Relaxed structures from a DFT study of Ni(CH3C(O)CHC(CH2)O) adsorbed on Ni(111)

They can include metastable forms and reference structures, such as a clean host or a free molecule. Learned potentials proposed many of the starting structures, and made any amorphous part.

A slab (C5H6Ni65O2, net moment 40.4 μB), relaxed in rev-vdW-DF2 with the first 32 atoms held:
78
Lattice="9.8909 0 0 -4.9455 8.5658 0 0 0 25" pbc="T T F"
Ni 0 0 6
Ni 2.473 0 6
Ni 4.946 0 6
Ni 7.418 0 6
Ni -1.236 2.141 6
Ni 1.236 2.141 6
Ni 3.709 2.141 6
Ni 6.182 2.141 6
Ni -2.473 4.283 6
Ni 0 4.283 6
Ni 2.473 4.283 6
Ni 4.946 4.283 6
Ni -3.709 6.424 6
Ni -1.236 6.424 6
Ni 1.236 6.424 6
Ni 3.709 6.424 6
Ni 0 1.428 8.019
Ni 2.473 1.428 8.019
Ni 4.946 1.428 8.019
Ni 7.418 1.428 8.019
Ni -1.236 3.569 8.019
Ni 1.236 3.569 8.019
Ni 3.709 3.569 8.019
Ni 6.182 3.569 8.019
Ni -2.473 5.71 8.019
Ni 0 5.71 8.019
Ni 2.473 5.71 8.019
Ni 4.946 5.71 8.019
Ni -3.709 7.852 8.019
Ni -1.236 7.852 8.019
Ni 1.236 7.852 8.019
Ni 3.709 7.852 8.019
Ni 3.715 0.713 10.022
Ni 6.205 0.706 10.047
Ni 2.475 2.849 10.021
Ni 4.95 2.841 10.011
Ni 0 2.852 10.024
Ni 7.42 2.855 10.033
Ni -1.244 4.99 10.043
Ni 1.24 4.996 10.03
Ni 3.714 5.004 10.046
Ni 6.181 4.984 10.013
Ni -2.46 7.145 10
Ni 0.008 7.137 10.022
Ni 1.219 0.701 10.05
Ni 8.661 0.7 10.081
Ni 2.489 7.144 10.067
Ni 4.933 7.151 10.052
Ni -3.652 6.442 11.924
Ni 2.495 0.011 12.007
Ni 4.94 0.003 12.016
Ni 3.71 2.141 12.021
Ni -1.246 2.193 12.009
Ni 1.239 2.158 12.014
Ni 6.172 2.15 12.024
Ni 4.939 4.234 12.027
Ni -0.013 4.288 12.033
Ni 2.454 4.256 12.021
Ni -1.225 6.43 12.022
Ni 1.209 6.41 12.01
Ni 7.388 4.306 12.1
Ni 3.698 6.364 12.102
Ni 0.038 0.035 12.207
Ni 7.392 0.032 12.161
Ni 5.517 5.576 13.882
O 3.815 6.527 14.12
C 3.816 7.861 14.153
C 2.528 8.522 14.151
C 0.102 0.047 14.299
H -0.039 1.11 14.526
H 1.705 7.889 14.503
H 7.459 0.972 14.561
C -3.645 8.049 14.887
O -3.4 6.808 14.992
H 2.231 1.433 15.065
H 3.312 0.033 15.381
C 2.296 0.429 15.504
H 2.088 0.504 16.585

A slab (C5H6Ni65O2, net moment 40.3 μB), relaxed in rev-vdW-DF2 with the first 32 atoms held:
78
Lattice="9.8909 0 0 -4.9455 8.5658 0 0 0 25" pbc="T T F"
Ni 0 0 6
Ni 2.473 0 6
Ni 4.946 0 6
Ni 7.418 0 6
Ni -1.236 2.141 6
Ni 1.236 2.141 6
Ni 3.709 2.141 6
Ni 6.182 2.141 6
Ni -2.473 4.283 6
Ni 0 4.283 6
Ni 2.473 4.283 6
Ni 4.946 4.283 6
Ni -3.709 6.424 6
Ni -1.236 6.424 6
Ni 1.236 6.424 6
Ni 3.709 6.424 6
Ni 0 1.428 8.019
Ni 2.473 1.428 8.019
Ni 4.946 1.428 8.019
Ni 7.418 1.428 8.019
Ni -1.236 3.569 8.019
Ni 1.236 3.569 8.019
Ni 3.709 3.569 8.019
Ni 6.182 3.569 8.019
Ni -2.473 5.71 8.019
Ni 0 5.71 8.019
Ni 2.473 5.71 8.019
Ni 4.946 5.71 8.019
Ni -3.709 7.852 8.019
Ni -1.236 7.852 8.019
Ni 1.236 7.852 8.019
Ni 3.709 7.852 8.019
Ni 1.237 0.702 10.026
Ni 3.709 0.71 10.021
Ni 6.187 0.71 10.03
Ni 8.661 0.718 10.022
Ni 2.476 2.846 10.018
Ni 0.005 2.867 10.043
Ni 4.952 2.855 10.027
Ni 7.427 2.872 10.045
Ni 1.235 4.98 10.024
Ni 3.72 4.999 10.036
Ni 6.202 4.987 10.044
Ni -0.022 7.131 10.024
Ni 2.49 7.14 10.008
Ni 4.947 7.127 10.034
Ni -1.229 5.001 10.103
Ni -2.46 7.119 10.053
Ni 1.25 6.479 11.91
Ni 2.466 0.004 12.016
Ni 4.947 0.021 12.01
Ni 7.432 0.004 12.026
Ni 1.263 2.105 12.016
Ni 3.719 2.133 12.024
Ni 6.185 2.133 12.02
Ni 8.663 2.114 12.005
Ni 2.531 4.243 12.029
Ni 4.948 4.276 12.033
Ni 6.145 6.428 12.007
Ni 4.94 8.551 12.03
Ni 0.072 4.238 12.108
Ni 3.677 6.404 12.101
Ni 7.398 4.273 12.164
Ni -1.231 6.469 12.209
Ni 1.701 5.468 13.871
C -2.349 4.328 14.149
O 0.024 4.46 14.119
C -1.135 5.12 14.153
C -1.179 6.563 14.299
H 7.684 3.302 14.508
H -2.17 6.967 14.53
H 6.655 4.821 14.564
C -0.092 7.323 14.885
O 1.108 6.923 14.983
H 3.632 0.539 15.06
H 5.378 0.765 15.423
C 4.523 0.084 15.515
H -0.621 8.493 16.589

A slab (C5H6Ni65O2, net moment 40.1 μB), relaxed in rev-vdW-DF2 with the first 32 atoms held:
78
Lattice="9.8909 0 0 -4.9455 8.5658 0 0 0 25" pbc="T T F"
Ni 0 0 6
Ni 2.473 0 6
Ni 4.946 0 6
Ni 7.418 0 6
Ni -1.236 2.141 6
Ni 1.236 2.141 6
Ni 3.709 2.141 6
Ni 6.182 2.141 6
Ni -2.473 4.283 6
Ni 0 4.283 6
Ni 2.473 4.283 6
Ni 4.946 4.283 6
Ni -3.709 6.424 6
Ni -1.236 6.424 6
Ni 1.236 6.424 6
Ni 3.709 6.424 6
Ni 0 1.428 8.019
Ni 2.473 1.428 8.019
Ni 4.946 1.428 8.019
Ni 7.418 1.428 8.019
Ni -1.236 3.569 8.019
Ni 1.236 3.569 8.019
Ni 3.709 3.569 8.019
Ni 6.182 3.569 8.019
Ni -2.473 5.71 8.019
Ni 0 5.71 8.019
Ni 2.473 5.71 8.019
Ni 4.946 5.71 8.019
Ni -3.709 7.852 8.019
Ni -1.236 7.852 8.019
Ni 1.236 7.852 8.019
Ni 3.709 7.852 8.019
Ni 3.7 0.701 10.05
Ni 6.191 0.716 10.023
Ni 8.658 0.725 10.026
Ni 4.947 2.84 10.021
Ni 2.475 2.85 10.031
Ni -1.236 4.988 10.046
Ni 1.237 4.993 10.042
Ni 3.714 4.998 10.037
Ni 6.19 4.974 10.012
Ni -2.439 7.14 10.018
Ni 0.013 7.135 10.015
Ni 4.921 7.149 9.988
Ni 1.26 0.691 10.073
Ni 0.01 2.861 10.054
Ni 7.424 2.878 10.073
Ni 2.465 7.13 10.053
Ni 6.143 6.466 11.852
Ni 4.979 0.03 11.991
Ni 7.429 -0.001 12.031
Ni 9.868 0.006 12.024
Ni 1.25 2.122 12.035
Ni 3.705 2.129 12.031
Ni 6.177 2.132 12.032
Ni 8.655 2.134 12.036
Ni 4.908 4.249 12.038
Ni 2.494 4.263 12.034
Ni -1.218 6.426 12.029
Ni 0.027 4.258 12.08
Ni 1.258 6.426 12.069
Ni 3.72 6.404 12.084
Ni 7.364 4.279 12.171
Ni -2.458 8.518 12.224
C -0.216 5.692 13.752
Ni 5.473 5.69 13.845
C -1.607 6.111 13.972
H -0.059 4.633 14.064
O -2.518 5.131 14.078
H 0.56 6.345 14.192
C -1.933 7.526 14.182
H -1.061 8.151 14.406
C -3.153 7.968 14.819
O 5.682 7.263 14.923
H 2.591 1.394 15.147
H 0.808 1.242 15.299
C 1.771 0.749 15.49
H 1.862 0.601 16.579

A slab (C5H6Ni65O2, net moment 40.1 μB), relaxed in rev-vdW-DF2 with the first 32 atoms held:
78
Lattice="9.8909 0 0 -4.9455 8.5658 0 0 0 25" pbc="T T F"
Ni 0 0 6
Ni 2.473 0 6
Ni 4.946 0 6
Ni 7.418 0 6
Ni -1.236 2.141 6
Ni 1.236 2.141 6
Ni 3.709 2.141 6
Ni 6.182 2.141 6
Ni -2.473 4.283 6
Ni 0 4.283 6
Ni 2.473 4.283 6
Ni 4.946 4.283 6
Ni -3.709 6.424 6
Ni -1.236 6.424 6
Ni 1.236 6.424 6
Ni 3.709 6.424 6
Ni 0 1.428 8.019
Ni 2.473 1.428 8.019
Ni 4.946 1.428 8.019
Ni 7.418 1.428 8.019
Ni -1.236 3.569 8.019
Ni 1.236 3.569 8.019
Ni 3.709 3.569 8.019
Ni 6.182 3.569 8.019
Ni -2.473 5.71 8.019
Ni 0 5.71 8.019
Ni 2.473 5.71 8.019
Ni 4.946 5.71 8.019
Ni -3.709 7.852 8.019
Ni -1.236 7.852 8.019
Ni 1.236 7.852 8.019
Ni 3.709 7.852 8.019
Ni 1.245 0.71 10.037
Ni 6.185 0.712 10.032
Ni 8.66 0.706 10.026
Ni 0.008 2.844 10.027
Ni 2.477 2.854 10.032
Ni 4.949 2.854 10.033
Ni 7.421 2.857 10.027
Ni -1.229 4.982 9.998
Ni 1.241 4.997 10.042
Ni 3.716 4.993 10.032
Ni 0.018 7.143 10.006
Ni 2.482 7.134 10.035
Ni -2.492 7.16 10.049
Ni 3.705 0.701 10.053
Ni 6.196 5.015 10.064
Ni 4.964 7.123 10.058
Ni -1.223 6.42 11.891
Ni 9.867 0.002 12.002
Ni 6.191 2.138 12.025
Ni 8.655 2.135 12.023
Ni 1.23 2.153 12.028
Ni 3.731 2.154 12.025
Ni -2.447 4.261 12.027
Ni 0.024 4.264 12.047
Ni 2.481 4.285 12.045
Ni 4.949 4.28 12.024
Ni 3.701 6.415 12.029
Ni 0.031 8.556 12.032
Ni 2.475 8.556 12.032
Ni 1.238 6.406 12.091
Ni 2.466 0.048 12.165
Ni -3.686 6.422 12.214
Ni -0.378 5.784 13.883
C 2.312 0.576 14.12
C -3.287 6.711 14.24
C -2.242 7.759 14.305
H 1.28 0.833 14.389
H 3.051 1.304 14.469
H 5.602 7.079 14.499
O -1.004 7.488 14.573
O -1.838 4.875 14.792
C -3.001 5.39 14.764
H 4.798 4.875 14.974
H 5.951 3.517 15.238
C 5.777 4.591 15.384
H 5.771 4.793 16.47

A slab (C5H6Ni65O2, net moment 40.1 μB), relaxed in rev-vdW-DF2 with the first 32 atoms held:
78
Lattice="9.8909 0 0 -4.9455 8.5658 0 0 0 25" pbc="T T F"
Ni 0 0 6
Ni 2.473 0 6
Ni 4.946 0 6
Ni 7.418 0 6
Ni -1.236 2.141 6
Ni 1.236 2.141 6
Ni 3.709 2.141 6
Ni 6.182 2.141 6
Ni -2.473 4.283 6
Ni 0 4.283 6
Ni 2.473 4.283 6
Ni 4.946 4.283 6
Ni -3.709 6.424 6
Ni -1.236 6.424 6
Ni 1.236 6.424 6
Ni 3.709 6.424 6
Ni 0 1.428 8.019
Ni 2.473 1.428 8.019
Ni 4.946 1.428 8.019
Ni 7.418 1.428 8.019
Ni -1.236 3.569 8.019
Ni 1.236 3.569 8.019
Ni 3.709 3.569 8.019
Ni 6.182 3.569 8.019
Ni -2.473 5.71 8.019
Ni 0 5.71 8.019
Ni 2.473 5.71 8.019
Ni 4.946 5.71 8.019
Ni -3.709 7.852 8.019
Ni -1.236 7.852 8.019
Ni 1.236 7.852 8.019
Ni 3.709 7.852 8.019
Ni 1.239 0.691 10.011
Ni 3.717 0.715 10.035
Ni 6.193 0.712 10.043
Ni 8.665 0.706 10.047
Ni -0.024 2.856 10.016
Ni 2.507 2.865 9.989
Ni 7.414 2.853 10.014
Ni 3.714 5.007 10.026
Ni 6.182 5 10.023
Ni -2.463 7.123 10.023
Ni 0.009 7.133 10.031
Ni 4.963 2.848 10.052
Ni -1.216 4.984 10.051
Ni 1.223 4.973 10.073
Ni 2.474 7.145 10.054
Ni 4.951 7.161 10.073
Ni 1.286 2.18 11.851
Ni -1.24 2.147 12.027
Ni 2.504 4.287 12.027
Ni 4.944 4.283 12.03
Ni 7.395 4.315 11.99
Ni -3.691 6.415 12.033
Ni -1.219 6.412 12.032
Ni 1.235 6.404 12.036
Ni 3.72 6.417 12.034
Ni -2.419 8.532 12.037
Ni -0.006 8.546 12.033
Ni 3.711 2.122 12.086
Ni 6.174 2.146 12.068
Ni 2.461 8.542 12.081
Ni -0.006 4.238 12.227
Ni -4.874 8.56 12.175
Ni 1.96 1.408 13.845
C 7.649 1.422 13.751
C -0.85 1.839 13.97
H 7.49 0.364 14.067
O 0.058 0.857 14.076
H 6.874 2.076 14.189
C -0.518 3.252 14.181
H -1.387 3.882 14.404
C 0.703 3.69 14.819
O 1.756 2.981 14.924
H -0.086 5.686 15.144
H 1.695 5.525 15.305
C 0.729 5.037 15.491
H 0.632 4.889 16.58
